Relaxed crystal structures

K3OBr (Pm-3m), relaxed in PBE:
{"group": "Pm-3m", "cell": {"a": 5.274}, "sites": [["K", "3c", 0, 0.5, 0.5], ["Br", "1a", 0, 0, 0], ["O", "1b", 0.5, 0.5, 0.5]]}

K3OCl (Pm-3m), relaxed in PBE:
{"group": "Pm-3m", "cell": {"a": 5.219}, "sites": [["K", "3c", 0, 0.5, 0.5], ["Cl", "1a", 0, 0, 0], ["O", "1b", 0.5, 0.5, 0.5]]}

BaSnO3 (Pm-3m), relaxed in PBE:
{"group": "Pm-3m", "cell": {"a": 4.176}, "sites": [["O", "3c", 0, 0.5, 0.5], ["Ba", "1a", 0, 0, 0], ["Sn", "1b", 0.5, 0.5, 0.5]]}

BaTiO3 (Pm-3m), relaxed in PBE:
{"group": "Pm-3m", "cell": {"a": 4.019}, "sites": [["O", "3c", 0, 0.5, 0.5], ["Ba", "1a", 0, 0, 0], ["Ti", "1b", 0.5, 0.5, 0.5]]}

KVO3 (Pm-3m), relaxed in PBE:
{"group": "Pm-3m", "cell": {"a": 3.827}, "sites": [["O", "3c", 0, 0.5, 0.5], ["K", "1a", 0, 0, 0], ["V", "1b", 0.5, 0.5, 0.5]]}

TiSnO3 (Pm-3m), relaxed in PBE:
{"group": "Pm-3m", "cell": {"a": 3.945}, "sites": [["O", "3c", 0, 0.5, 0.5], ["Sn", "1a", 0, 0, 0], ["Ti", "1b", 0.5, 0.5, 0.5]]}

LaCoO3 (Pm-3m), relaxed in PBE:
{"group": "Pm-3m", "cell": {"a": 3.831}, "sites": [["O", "3c", 0, 0.5, 0.5], ["La", "1a", 0, 0, 0], ["Co", "1b", 0.5, 0.5, 0.5]]}

K3OCl (R-3c), relaxed in PBE:
{"group": "R-3c", "cell": {"a": 7.391, "c": 17.797}, "sites": [["K", "18e", 0.4342, 0, 0.25], ["O", "6b", 0, 0, 0], ["Cl", "6a", 0, 0, 0.25]]}
